Relaxed structures from a DFT study of the etch step Cl2(g) → Cl (held as an anion, near the surface but with no covalent bond to it) + Cl (on 3 Mo) (Cl2 breaking its Cl-Cl bond) on monolayer MoS2, with one top S in 16 missing

They can include metastable forms, forms that only their symmetry keeps from distorting, and reference structures, such as a clean host or a free molecule. Many lattices were held, and may come from another functional. Learned potentials proposed many of the starting structures, and made any amorphous part.

A slab (2 Cl, 16 Mo and 31 S atoms), relaxed in r2SCAN+rVV10 with the first atom held:
49
Lattice="12.6927 0 0 -6.3464 10.9922 0 0 0 20" pbc="T T F"
S 1.587 0.916 6.052
S 4.759 0.928 6.05
S 3.17 3.682 6.048
S 9.518 3.682 6.049
S 7.929 0.928 6.05
S 11.101 0.916 6.053
S -0.003 3.671 6.058
S 6.344 3.68 6.051
S -1.593 6.432 6.059
S 1.587 6.432 6.058
S 4.768 6.432 6.055
S 7.92 6.431 6.056
S -3.184 9.191 6.063
S -0.003 9.178 6.058
S 3.178 9.191 6.063
S 6.344 9.185 6.102
Mo -0.002 1.827 7.615
Mo 3.168 1.847 7.598
Mo 6.344 1.848 7.605
Mo 9.519 1.847 7.6
Mo -1.591 4.593 7.609
Mo 1.586 4.593 7.608
Mo 4.757 4.595 7.607
Mo 7.931 4.595 7.608
Mo -0.003 7.347 7.612
Mo 6.344 7.329 7.616
Mo -3.185 7.351 7.613
Mo 3.18 7.351 7.612
Mo -4.747 10.111 7.631
Mo -1.587 10.095 7.616
Mo 1.582 10.095 7.616
Mo 4.742 10.111 7.631
S 1.587 0.94 9.182
S 4.756 0.939 9.165
S 7.929 0.938 9.166
S 11.101 0.939 9.182
S -0.002 3.671 9.165
S 3.169 3.676 9.162
S 6.343 3.677 9.161
S 9.518 3.676 9.162
S -1.592 6.428 9.164
S 1.587 6.428 9.164
S 4.754 6.42 9.169
S 7.933 6.42 9.17
S -3.165 9.181 9.175
S -0.003 9.177 9.17
S 3.16 9.18 9.175
Cl 6.344 9.18 9.257
Cl 12.668 0.017 11.5
